Relaxed structures from a DFT study of these cases, among others:
- the reaction AlI2* + F* + HI(g) → AlI3* + HF(g) at a top Al atom (originally bonded to 4 F and 2 O) on amorphous AlOF
- the reaction AlI3* → Al vacancy + AlI3(g) at a top Al atom (originally bonded to 4 F and 2 O) on amorphous AlOF
- the reaction Al* + 3 F* → Al vacancy + AlF3(g) at a top Al atom (originally bonded to 4 F and 2 O) on amorphous AlOF
- the reaction Al* + 3 F* + 3 HI(g) → Al vacancy + AlI3(g) + 3 HF(g) at a top Al atom (originally bonded to 4 F and 2 O) on amorphous AlOF
- the vacancy left by removing a top Al atom (originally bonded to 4 F and 2 O) and 3 F on amorphous AlOF
- gaseous AlI3
- the reaction AlI2* + F* + SiI4(g) → AlI3* + SiFI3(g) at a top Al atom (originally bonded to 4 F and 2 O) on amorphous AlOF
- the reaction Al* + 3 F* + 3 SiI4(g) → Al vacancy + AlI3(g) + 3 SiFI3(g) at a top Al atom (originally bonded to 4 F and 2 O) on amorphous AlOF

They can include metastable forms and reference structures, such as a clean host or a free molecule. Learned potentials proposed many of the starting structures, and made any amorphous part.

A slab (Al36F33I3O36), relaxed in r2SCAN+rVV10 with the first 50 atoms held:
108
Lattice="11.8 0 0 0 11.8 0 0 0 30" pbc="T T F"
F 10.697 7.894 6
F 9.956 0.698 6.312
F 0.081 10.541 6.388
F 7.578 2.884 6.626
F 10.168 3.12 6.922
Al 11.182 9.065 7.038
F 0.736 4.896 7.112
F 4.406 11.67 7.09
F 0.494 1.266 7.216
F 5.581 4.692 7.21
Al 8.903 1.732 7.39
Al 10.992 11.716 7.613
F 3.149 5.864 7.743
O 7.801 0.434 7.751
O 10.007 10.14 7.834
Al 11.315 3.894 7.93
F 7.989 8.231 7.868
F 2.638 10.022 7.952
Al 6.657 3.512 8.078
O 0.449 8.503 8.326
O 5.63 2.116 8.474
Al 1.987 4.706 8.517
Al 3.735 11.307 8.586
O 10.121 1.186 8.706
Al 4.669 5.369 8.722
Al 6.506 0.613 8.793
F 8.25 3.054 8.789
O 0.904 3.211 8.783
F 10.396 4.955 8.819
Al 1.187 1.349 8.881
O 0.516 11.398 8.9
O 2.969 1.115 9.017
O 3.532 3.892 8.958
O 5.281 7.063 9.12
Al 8.951 9.459 9.069
Al 6.886 7.761 9.151
Al 1.305 9.852 9.228
F 1.041 6.029 9.378
O 5.343 11.234 9.398
Al 4.187 2.355 9.492
O 6.14 4.533 9.494
Al 11.675 7.544 9.806
O 9.956 8.141 9.762
O 7.263 9.385 9.835
O 7.86 6.577 10.014
F 2.766 10.49 10.148
Al 9.255 0.782 10.188
F 3.42 5.972 10.242
F 9.342 10.8 10.253
O 7.462 0.971 10.381
F 0.779 1.411 10.59
O 0.713 8.92 10.707
Al 5.911 10.29 10.812
Al 6.973 5.268 10.926
Al 4.422 7.231 10.897
O 4.871 8.912 10.984
O 4.973 2.055 11.064
O 10.997 6.422 11.123
Al 9.273 7.089 11.054
Al 6.7 2.091 11.523
F 2.506 3.483 11.469
O 10.017 1.259 11.618
F 0.134 3.506 11.581
O 5.568 6.063 11.73
O 7.509 3.659 11.756
F 2.709 1.139 12.022
O 4.677 11.161 11.985
Al 1.187 2.123 12.119
Al 11.698 5.169 12.087
O 3.174 7.803 12.172
Al 3.692 9.62 12.237
O 8.212 5.941 12.449
O 9.101 8.279 12.353
Al 0.565 9.428 12.381
F 6.884 9.949 12.363
Al 4.477 1.059 12.576
F 10.2 4.54 12.688
O 2.07 10.255 12.84
O 1.411 5.443 12.874
O 10.925 10.33 12.918
Al 10.517 0.41 13.018
O 6.327 1.266 13.055
Al 2.831 4.188 13.07
Al 8.508 4.283 13.149
O 0.499 0.82 13.159
F 0.674 7.914 13.205
F 4.077 2.909 13.335
Al 9.235 9.802 13.274
Al 2.313 6.909 13.441
Al 5.385 6.07 13.49
O 8.837 11.524 13.571
F 1.631 3.015 13.672
O 3.711 5.598 13.651
Al 8.233 7.357 13.698
F 4.624 9.312 13.806
O 6.382 7.464 13.892
Al 1.836 11.667 13.902
Al 6.392 9.264 13.993
F 3.498 0.486 14.113
Al 7.355 0.466 14.257
O 8.122 9.058 14.44
F 6.314 10.879 14.695
I 9.873 2.517 14.808
I 6.543 4.309 15.005
F 2.46 7.52 14.979
I 9.985 6.456 15.347
F 1.311 11.24 15.402
F 7.262 1.171 15.749

A slab (Al36F33I3O36), relaxed in r2SCAN+rVV10 with the first 50 atoms held:
108
Lattice="11.8 0 0 0 11.8 0 0 0 30" pbc="T T F"
F 10.697 7.894 6
F 9.956 0.698 6.312
F 0.081 10.541 6.388
F 7.578 2.884 6.626
F 10.168 3.12 6.922
Al 11.182 9.065 7.038
F 0.736 4.896 7.112
F 4.406 11.67 7.09
F 0.494 1.266 7.216
F 5.581 4.692 7.21
Al 8.903 1.732 7.39
Al 10.992 11.716 7.613
F 3.149 5.864 7.743
O 7.801 0.434 7.751
O 10.007 10.14 7.834
Al 11.315 3.894 7.93
F 7.989 8.231 7.868
F 2.638 10.022 7.952
Al 6.657 3.512 8.078
O 0.449 8.503 8.326
O 5.63 2.116 8.474
Al 1.987 4.706 8.517
Al 3.735 11.307 8.586
O 10.121 1.186 8.706
Al 4.669 5.369 8.722
Al 6.506 0.613 8.793
F 8.25 3.054 8.789
O 0.904 3.211 8.783
F 10.396 4.955 8.819
Al 1.187 1.349 8.881
O 0.516 11.398 8.9
O 2.969 1.115 9.017
O 3.532 3.892 8.958
O 5.281 7.063 9.12
Al 8.951 9.459 9.069
Al 6.886 7.761 9.151
Al 1.305 9.852 9.228
F 1.041 6.029 9.378
O 5.343 11.234 9.398
Al 4.187 2.355 9.492
O 6.14 4.533 9.494
Al 11.675 7.544 9.806
O 9.956 8.141 9.762
O 7.263 9.385 9.835
O 7.86 6.577 10.014
F 2.766 10.49 10.148
Al 9.255 0.782 10.188
F 3.42 5.972 10.242
F 9.342 10.8 10.253
O 7.462 0.971 10.381
F 0.775 1.418 10.589
O 0.712 8.919 10.707
Al 5.911 10.29 10.811
Al 6.975 5.267 10.926
Al 4.423 7.231 10.896
O 4.87 8.913 10.981
O 4.975 2.059 11.063
O 10.994 6.418 11.118
Al 9.272 7.089 11.056
Al 6.702 2.093 11.523
F 2.487 3.484 11.468
O 10.016 1.262 11.618
F 0.106 3.507 11.592
O 5.571 6.062 11.729
O 7.523 3.658 11.752
F 2.706 1.144 12.021
O 4.676 11.163 11.983
Al 1.181 2.129 12.119
Al 11.705 5.177 12.09
O 3.173 7.805 12.168
Al 3.691 9.621 12.234
O 8.22 5.939 12.448
O 9.107 8.276 12.36
Al 0.565 9.428 12.382
F 6.883 9.947 12.359
Al 4.477 1.061 12.574
F 10.234 4.596 12.787
O 2.069 10.257 12.838
O 1.418 5.449 12.869
O 10.925 10.332 12.917
Al 10.515 0.411 13.016
O 6.326 1.268 13.053
Al 2.83 4.191 13.07
O 0.497 0.824 13.157
Al 8.519 4.282 13.151
F 0.672 7.913 13.206
F 4.073 2.913 13.329
Al 9.235 9.803 13.275
Al 2.318 6.914 13.441
Al 5.388 6.068 13.49
O 8.834 11.525 13.567
F 1.627 3.021 13.673
O 3.714 5.6 13.65
Al 8.236 7.357 13.706
F 4.623 9.31 13.801
O 6.384 7.463 13.889
Al 1.834 11.67 13.899
Al 6.391 9.264 13.99
F 3.497 0.489 14.11
Al 7.353 0.466 14.257
O 8.119 9.064 14.439
F 6.308 10.88 14.688
I 9.861 2.505 14.812
I 6.542 4.304 14.998
F 2.469 7.531 14.976
I 9.939 6.481 15.412
F 1.308 11.243 15.398
F 7.251 1.164 15.752

A slab (Al36F33I3O36), relaxed in r2SCAN+rVV10 with the first 50 atoms held:
108
Lattice="11.8 0 0 0 11.8 0 0 0 30" pbc="T T F"
F 10.697 7.894 6
F 9.956 0.698 6.312
F 0.081 10.541 6.388
F 7.578 2.884 6.626
F 10.168 3.12 6.922
Al 11.182 9.065 7.038
F 0.736 4.896 7.112
F 4.406 11.67 7.09
F 0.494 1.266 7.216
F 5.581 4.692 7.21
Al 8.903 1.732 7.39
Al 10.992 11.716 7.613
F 3.149 5.864 7.743
O 7.801 0.434 7.751
O 10.007 10.14 7.834
Al 11.315 3.894 7.93
F 7.989 8.231 7.868
F 2.638 10.022 7.952
Al 6.657 3.512 8.078
O 0.449 8.503 8.326
O 5.63 2.116 8.474
Al 1.987 4.706 8.517
Al 3.735 11.307 8.586
O 10.121 1.186 8.706
Al 4.669 5.369 8.722
Al 6.506 0.613 8.793
F 8.25 3.054 8.789
O 0.904 3.211 8.783
F 10.396 4.955 8.819
Al 1.187 1.349 8.881
O 0.516 11.398 8.9
O 2.969 1.115 9.017
O 3.532 3.892 8.958
O 5.281 7.063 9.12
Al 8.951 9.459 9.069
Al 6.886 7.761 9.151
Al 1.305 9.852 9.228
F 1.041 6.029 9.378
O 5.343 11.234 9.398
Al 4.187 2.355 9.492
O 6.14 4.533 9.494
Al 11.675 7.544 9.806
O 9.956 8.141 9.762
O 7.263 9.385 9.835
O 7.86 6.577 10.014
F 2.766 10.49 10.148
Al 9.255 0.782 10.188
F 3.42 5.972 10.242
F 9.342 10.8 10.253
O 7.462 0.971 10.381
F 0.76 1.406 10.59
O 0.764 8.869 10.694
Al 6.955 5.281 10.947
Al 4.439 7.251 10.912
Al 5.987 10.331 10.853
Al 9.255 7.072 11.03
O 4.952 2.062 11.067
O 4.999 8.907 11.122
O 10.94 6.373 11.15
Al 6.682 2.123 11.49
F 2.415 3.454 11.475
O 10.029 1.255 11.621
F 0.035 3.473 11.63
O 7.478 3.675 11.795
O 5.545 6.063 11.75
F 2.676 1.113 12.046
O 4.72 11.178 12.021
Al 1.149 2.111 12.122
F 7.295 10.459 12.127
Al 11.576 5.125 12.173
O 3.234 7.808 12.243
O 8.96 8.262 12.27
O 8.152 5.945 12.447
Al 0.592 9.398 12.353
Al 3.81 9.613 12.376
Al 4.464 1.07 12.583
O 10.867 10.235 12.698
Al 10.602 0.232 12.863
F 10.137 4.404 12.916
O 1.323 5.422 12.894
O 2.094 10.232 12.865
Al 8.98 9.851 13.013
O 6.332 1.333 13.051
Al 2.752 4.174 13.072
O 0.473 0.791 13.176
F 0.661 7.891 13.192
F 4.011 2.895 13.319
Al 8.371 4.356 13.251
Al 2.264 6.893 13.441
Al 5.271 6.134 13.502
O 3.622 5.58 13.63
Al 8.066 7.435 13.627
O 9.009 11.54 13.582
F 1.566 2.99 13.688
Al 1.853 11.651 13.912
Al 7.499 0.487 14.032
O 6.281 7.465 13.989
F 4.712 9.484 13.959
F 3.503 0.493 14.13
O 8.019 9.131 14.337
Al 6.288 9.162 14.799
F 6.531 11.149 14.881
F 2.422 7.505 14.978
I 9.152 2.332 15.103
I 6.318 4.375 15.054
I 9.737 6.4 15.34
F 1.307 11.256 15.411
F 5.927 8.976 16.39

A slab (Al36F33I3O36), relaxed in r2SCAN+rVV10 with the first 50 atoms held:
108
Lattice="11.8 0 0 0 11.8 0 0 0 30" pbc="T T F"
F 10.697 7.894 6
F 9.956 0.698 6.312
F 0.081 10.541 6.388
F 7.578 2.884 6.626
F 10.168 3.12 6.922
Al 11.182 9.065 7.038
F 0.736 4.896 7.112
F 4.406 11.67 7.09
F 0.494 1.266 7.216
F 5.581 4.692 7.21
Al 8.903 1.732 7.39
Al 10.992 11.716 7.613
F 3.149 5.864 7.743
O 7.801 0.434 7.751
O 10.007 10.14 7.834
Al 11.315 3.894 7.93
F 7.989 8.231 7.868
F 2.638 10.022 7.952
Al 6.657 3.512 8.078
O 0.449 8.503 8.326
O 5.63 2.116 8.474
Al 1.987 4.706 8.517
Al 3.735 11.307 8.586
O 10.121 1.186 8.706
Al 4.669 5.369 8.722
Al 6.506 0.613 8.793
F 8.25 3.054 8.789
O 0.904 3.211 8.783
F 10.396 4.955 8.819
Al 1.187 1.349 8.881
O 0.516 11.398 8.9
O 2.969 1.115 9.017
O 3.532 3.892 8.958
O 5.281 7.063 9.12
Al 8.951 9.459 9.069
Al 6.886 7.761 9.151
Al 1.305 9.852 9.228
F 1.041 6.029 9.378
O 5.343 11.234 9.398
Al 4.187 2.355 9.492
O 6.14 4.533 9.494
Al 11.675 7.544 9.806
O 9.956 8.141 9.762
O 7.263 9.385 9.835
O 7.86 6.577 10.014
F 2.766 10.49 10.148
Al 9.255 0.782 10.188
F 3.42 5.972 10.242
F 9.342 10.8 10.253
O 7.462 0.971 10.381
F 0.766 1.41 10.593
O 0.733 8.887 10.703
Al 6.954 5.28 10.913
Al 4.445 7.26 10.897
Al 5.991 10.337 10.854
O 4.942 2.049 11.056
Al 9.249 7.095 11.081
O 5 8.913 11.108
O 10.942 6.379 11.183
Al 6.668 2.108 11.488
F 2.487 3.442 11.464
F 0.094 3.558 11.49
O 10.02 1.268 11.617
O 5.561 6.078 11.714
O 7.388 3.695 11.826
O 4.717 11.164 12.015
F 2.679 1.116 12.058
Al 1.172 2.149 12.104
F 7.353 10.502 12.096
Al 11.717 5.172 12.155
O 3.237 7.812 12.221
O 9 8.294 12.348
Al 0.541 9.414 12.37
Al 3.783 9.618 12.352
O 8.217 5.964 12.494
Al 4.477 1.054 12.58
O 10.821 10.295 12.739
O 1.492 5.458 12.799
O 2.059 10.248 12.841
Al 10.579 0.292 12.899
O 6.311 1.29 13.012
Al 8.93 9.948 13.048
Al 2.87 4.186 13.054
O 0.464 0.853 13.178
F 0.655 7.895 13.197
F 4.106 2.915 13.329
Al 7.998 4.425 13.379
Al 5.346 6.116 13.465
Al 2.344 6.908 13.454
F 1.645 3.029 13.658
O 3.728 5.571 13.71
Al 8.036 7.499 13.684
O 8.978 11.692 13.7
Al 1.844 11.675 13.887
F 6.366 4.778 14.023
O 6.233 7.504 13.953
F 4.605 9.461 13.956
F 3.5 0.497 14.126
I 10.447 3.871 14.067
Al 7.386 0.519 14.165
O 7.945 9.214 14.331
Al 6.199 9.185 14.793
F 6.356 11.092 14.816
F 2.41 7.502 14.996
F 1.271 11.267 15.373
I 7.629 2.422 15.832
I 8.743 6.43 15.918
F 5.836 8.958 16.379

A slab (Al36F33I3O36), relaxed in r2SCAN+rVV10 with the first 50 atoms held:
108
Lattice="11.8 0 0 0 11.8 0 0 0 30" pbc="T T F"
F 10.697 7.894 6
F 9.956 0.698 6.312
F 0.081 10.541 6.388
F 7.578 2.884 6.626
F 10.168 3.12 6.922
Al 11.182 9.065 7.038
F 0.736 4.896 7.112
F 4.406 11.67 7.09
F 0.494 1.266 7.216
F 5.581 4.692 7.21
Al 8.903 1.732 7.39
Al 10.992 11.716 7.613
F 3.149 5.864 7.743
O 7.801 0.434 7.751
O 10.007 10.14 7.834
Al 11.315 3.894 7.93
F 7.989 8.231 7.868
F 2.638 10.022 7.952
Al 6.657 3.512 8.078
O 0.449 8.503 8.326
O 5.63 2.116 8.474
Al 1.987 4.706 8.517
Al 3.735 11.307 8.586
O 10.121 1.186 8.706
Al 4.669 5.369 8.722
Al 6.506 0.613 8.793
F 8.25 3.054 8.789
O 0.904 3.211 8.783
F 10.396 4.955 8.819
Al 1.187 1.349 8.881
O 0.516 11.398 8.9
O 2.969 1.115 9.017
O 3.532 3.892 8.958
O 5.281 7.063 9.12
Al 8.951 9.459 9.069
Al 6.886 7.761 9.151
Al 1.305 9.852 9.228
F 1.041 6.029 9.378
O 5.343 11.234 9.398
Al 4.187 2.355 9.492
O 6.14 4.533 9.494
Al 11.675 7.544 9.806
O 9.956 8.141 9.762
O 7.263 9.385 9.835
O 7.86 6.577 10.014
F 2.766 10.49 10.148
Al 9.255 0.782 10.188
F 3.42 5.972 10.242
F 9.342 10.8 10.253
O 7.462 0.971 10.381
F 0.765 1.41 10.593
O 0.732 8.887 10.704
Al 6.954 5.28 10.914
Al 4.445 7.26 10.897
Al 5.991 10.337 10.854
O 4.942 2.049 11.056
Al 9.249 7.095 11.079
O 5.001 8.913 11.109
O 10.942 6.379 11.184
Al 6.669 2.109 11.489
F 2.488 3.444 11.464
F 0.096 3.559 11.488
O 10.02 1.267 11.617
O 5.561 6.078 11.714
O 7.387 3.697 11.828
O 4.716 11.164 12.015
F 2.68 1.118 12.055
Al 1.174 2.148 12.103
F 7.353 10.503 12.096
Al 11.715 5.17 12.156
O 3.236 7.813 12.22
O 8.998 8.296 12.345
Al 0.541 9.414 12.37
Al 3.783 9.617 12.352
O 8.216 5.965 12.492
Al 4.477 1.054 12.58
O 10.821 10.295 12.74
O 1.489 5.458 12.802
O 2.058 10.248 12.842
Al 10.579 0.292 12.899
O 6.31 1.29 13.013
Al 8.931 9.949 13.047
Al 2.868 4.187 13.054
O 0.466 0.852 13.178
F 0.654 7.895 13.198
F 4.105 2.918 13.329
Al 7.998 4.429 13.382
Al 5.345 6.115 13.465
Al 2.341 6.908 13.454
F 1.644 3.028 13.657
O 3.726 5.572 13.71
Al 8.036 7.5 13.68
O 8.979 11.692 13.7
Al 1.843 11.674 13.889
F 6.365 4.777 14.025
O 6.234 7.502 13.954
F 4.604 9.459 13.956
F 3.5 0.498 14.124
I 10.443 3.855 14.061
Al 7.386 0.518 14.165
O 7.945 9.213 14.33
Al 6.199 9.184 14.793
F 6.355 11.09 14.814
F 2.409 7.503 14.997
F 1.273 11.269 15.377
I 7.625 2.414 15.839
I 8.753 6.424 15.907
F 5.839 8.956 16.379

A slab (Al36F33I3O36), relaxed in r2SCAN+rVV10 with the first 50 atoms held:
108
Lattice="11.8 0 0 0 11.8 0 0 0 30" pbc="T T F"
F 10.697 7.894 6
F 9.956 0.698 6.312
F 0.081 10.541 6.388
F 7.578 2.884 6.626
F 10.168 3.12 6.922
Al 11.182 9.065 7.038
F 0.736 4.896 7.112
F 4.406 11.67 7.09
F 0.494 1.266 7.216
F 5.581 4.692 7.21
Al 8.903 1.732 7.39
Al 10.992 11.716 7.613
F 3.149 5.864 7.743
O 7.801 0.434 7.751
O 10.007 10.14 7.834
Al 11.315 3.894 7.93
F 7.989 8.231 7.868
F 2.638 10.022 7.952
Al 6.657 3.512 8.078
O 0.449 8.503 8.326
O 5.63 2.116 8.474
Al 1.987 4.706 8.517
Al 3.735 11.307 8.586
O 10.121 1.186 8.706
Al 4.669 5.369 8.722
Al 6.506 0.613 8.793
F 8.25 3.054 8.789
O 0.904 3.211 8.783
F 10.396 4.955 8.819
Al 1.187 1.349 8.881
O 0.516 11.398 8.9
O 2.969 1.115 9.017
O 3.532 3.892 8.958
O 5.281 7.063 9.12
Al 8.951 9.459 9.069
Al 6.886 7.761 9.151
Al 1.305 9.852 9.228
F 1.041 6.029 9.378
O 5.343 11.234 9.398
Al 4.187 2.355 9.492
O 6.14 4.533 9.494
Al 11.675 7.544 9.806
O 9.956 8.141 9.762
O 7.263 9.385 9.835
O 7.86 6.577 10.014
F 2.766 10.49 10.148
Al 9.255 0.782 10.188
F 3.42 5.972 10.242
F 9.342 10.8 10.253
O 7.462 0.971 10.381
F 0.766 1.411 10.593
O 0.733 8.887 10.703
Al 6.954 5.28 10.913
Al 4.445 7.26 10.897
Al 5.991 10.337 10.854
O 4.942 2.049 11.056
Al 9.249 7.095 11.081
O 5.001 8.913 11.108
O 10.942 6.379 11.183
Al 6.668 2.108 11.488
F 2.487 3.443 11.465
F 0.095 3.559 11.491
O 10.02 1.268 11.617
O 5.561 6.078 11.714
O 7.388 3.696 11.826
O 4.717 11.164 12.015
F 2.679 1.116 12.058
Al 1.173 2.149 12.104
F 7.353 10.503 12.095
Al 11.717 5.172 12.156
O 3.237 7.812 12.221
O 9 8.295 12.348
Al 0.541 9.414 12.37
Al 3.783 9.618 12.352
O 8.217 5.964 12.493
Al 4.477 1.054 12.581
O 10.821 10.296 12.739
O 1.491 5.458 12.801
O 2.059 10.248 12.841
Al 10.579 0.292 12.899
O 6.311 1.29 13.012
Al 8.93 9.949 13.048
Al 2.869 4.186 13.054
O 0.465 0.853 13.178
F 0.654 7.895 13.198
F 4.106 2.915 13.329
Al 7.999 4.426 13.378
Al 5.347 6.115 13.465
Al 2.344 6.908 13.455
F 1.645 3.029 13.658
O 3.728 5.571 13.71
Al 8.037 7.499 13.684
O 8.978 11.692 13.7
Al 1.844 11.675 13.887
F 6.368 4.778 14.024
O 6.234 7.503 13.954
F 4.605 9.46 13.956
F 3.5 0.497 14.126
I 10.445 3.866 14.065
Al 7.386 0.519 14.166
O 7.945 9.214 14.331
Al 6.199 9.185 14.793
F 6.355 11.092 14.815
F 2.41 7.503 14.997
F 1.271 11.268 15.374
I 7.628 2.419 15.836
I 8.75 6.431 15.915
F 5.837 8.957 16.379

A slab (Al36F33I3O36), relaxed in r2SCAN+rVV10 with the first 50 atoms held:
108
Lattice="11.8 0 0 0 11.8 0 0 0 30" pbc="T T F"
F 10.697 7.894 6
F 9.956 0.698 6.312
F 0.081 10.541 6.388
F 7.578 2.884 6.626
F 10.168 3.12 6.922
Al 11.182 9.065 7.038
F 0.736 4.896 7.112
F 4.406 11.67 7.09
F 0.494 1.266 7.216
F 5.581 4.692 7.21
Al 8.903 1.732 7.39
Al 10.992 11.716 7.613
F 3.149 5.864 7.743
O 7.801 0.434 7.751
O 10.007 10.14 7.834
Al 11.315 3.894 7.93
F 7.989 8.231 7.868
F 2.638 10.022 7.952
Al 6.657 3.512 8.078
O 0.449 8.503 8.326
O 5.63 2.116 8.474
Al 1.987 4.706 8.517
Al 3.735 11.307 8.586
O 10.121 1.186 8.706
Al 4.669 5.369 8.722
Al 6.506 0.613 8.793
F 8.25 3.054 8.789
O 0.904 3.211 8.783
F 10.396 4.955 8.819
Al 1.187 1.349 8.881
O 0.516 11.398 8.9
O 2.969 1.115 9.017
O 3.532 3.892 8.958
O 5.281 7.063 9.12
Al 8.951 9.459 9.069
Al 6.886 7.761 9.151
Al 1.305 9.852 9.228
F 1.041 6.029 9.378
O 5.343 11.234 9.398
Al 4.187 2.355 9.492
O 6.14 4.533 9.494
Al 11.675 7.544 9.806
O 9.956 8.141 9.762
O 7.263 9.385 9.835
O 7.86 6.577 10.014
F 2.766 10.49 10.148
Al 9.255 0.782 10.188
F 3.42 5.972 10.242
F 9.342 10.8 10.253
O 7.462 0.971 10.381
F 0.737 1.4 10.556
O 0.689 8.896 10.748
Al 4.459 7.287 10.811
Al 6.003 10.334 10.832
O 4.96 2.082 11.041
Al 6.935 5.28 10.954
Al 9.229 7.126 11.072
O 5.005 8.922 11.066
O 10.901 6.387 11.157
F 2.419 3.498 11.391
Al 6.681 2.109 11.499
F 0.001 3.485 11.452
O 9.991 1.215 11.674
O 5.477 6.07 11.696
F 2.748 1.216 11.922
O 7.353 3.701 11.876
O 3.15 7.897 12.004
O 4.698 11.172 11.95
Al 1.161 2.121 12.062
Al 11.571 5.086 12.069
F 7.25 10.396 12.096
Al 3.737 9.678 12.227
O 8.979 8.274 12.378
Al 0.485 9.54 12.392
Al 4.465 1.039 12.49
O 8.082 5.963 12.532
O 1.386 5.48 12.577
O 2.062 10.28 12.799
O 10.78 10.317 12.89
O 6.224 1.295 13.003
Al 2.775 4.266 12.967
Al 2.22 6.92 13.036
O 0.577 0.795 13.067
Al 8.899 9.944 13.078
Al 10.499 0.445 13.181
F 4.101 3.212 13.282
Al 5.227 6.153 13.433
F 0.853 8 13.397
Al 7.879 4.427 13.483
F 1.602 3.097 13.595
O 8.757 11.628 13.605
O 3.505 5.806 13.697
Al 7.931 7.493 13.669
O 6.112 7.539 13.891
F 4.475 9.442 13.872
Al 1.851 11.691 13.884
F 3.494 0.601 14.035
F 6.169 4.806 14.013
I 10.442 4.097 14.104
Al 7.275 0.494 14.15
O 7.862 9.181 14.342
F 10.539 1.162 14.724
Al 6.1 9.201 14.737
F 6.216 11.081 14.808
F 1.45 11.147 15.381
I 7.551 2.521 15.699
I 8.411 6.368 15.975
F 5.615 8.928 16.289
